Relaxed structures: Fm-3m Co2FeSi(110) on Pm-3m ThTe(110)

1 cell of Co2FeSi(110) on 1 of ThTe(110), with [1-10] along [001]; the film is strained by −2.5% and −2.5% in the plane and +2.8% along its normal. The learned potential PET-MAD placed the film on the substrate, for up to three pairs of terminations. DFT then relaxed up to 6 Å on each side of the interface, with the rest of the substrate held and the rest of the film rigid, and the same atoms of each slab alone.

The interface (12 Co, 6 Fe, 6 Si, 5 Te and 5 Th atoms), relaxed in r2SCAN+rVV10:
34
Lattice="3.852 0 0 0 5.4475 0 0 0 38.4" pbc="T T F"
Te 1.916 2.73 7.345
Th 3.838 0.008 7.683
Te 1.92 0.001 10.219
Th 3.847 2.727 10.161
Th 0 0 12.898
Te 1.926 2.724 12.898
Te 1.926 0 15.593
Th 3.852 2.724 15.632
Te 1.925 2.724 18.187
Th 3.85 0 18.745
Fe 1.923 2.722 20.869
Co 3.85 1.348 21.238
Co 3.849 4.095 21.237
Si 1.923 5.445 21.165
Co 1.923 1.383 23.143
Si 3.849 2.722 23.119
Co 1.923 4.06 23.143
Fe 3.85 5.445 23.141
Co 3.85 1.357 25.146
Fe 1.925 2.721 25.123
Co 3.851 4.086 25.146
Si 1.925 5.445 25.104
Co 1.929 1.36 27.123
Si 0.004 2.721 27.123
Co 1.929 4.083 27.123
Fe 0.004 5.445 27.123
Co 0.004 1.36 29.153
Fe 1.929 2.721 29.153
Co 0.004 4.083 29.153
Si 1.929 5.445 29.153
Co 1.929 1.36 31.183
Si 0.004 2.721 31.183
Co 1.929 4.083 31.183
Fe 0.004 5.445 31.183

The strained slab of Fm-3m Co2FeSi(110) alone (12 Co, 6 Fe and 6 Si atoms), relaxed in r2SCAN+rVV10:
24
Lattice="3.852 0 0 0 5.4475 0 0 0 24" pbc="T T F"
Fe 1.929 2.712 6.969
Si 1.929 5.436 6.961
Co 0.003 1.309 7.094
Co 0.003 4.115 7.094
Co 1.929 1.362 9.027
Si 0.003 2.712 8.973
Co 1.929 4.063 9.027
Fe 0.003 5.436 9.027
Co 0.002 1.35 11.029
Fe 1.928 2.712 11.007
Co 0.002 4.074 11.029
Si 1.928 5.436 11.01
Co 1.928 1.35 13.015
Si 0.002 2.712 13.015
Co 1.928 4.074 13.015
Fe 0.002 5.436 13.015
Co 0.002 1.35 15.045
Fe 1.928 2.712 15.045
Co 0.002 4.074 15.045
Si 1.928 5.436 15.045
Co 1.928 1.35 17.074
Si 0.002 2.712 17.074
Co 1.928 4.074 17.074
Fe 0.002 5.436 17.074
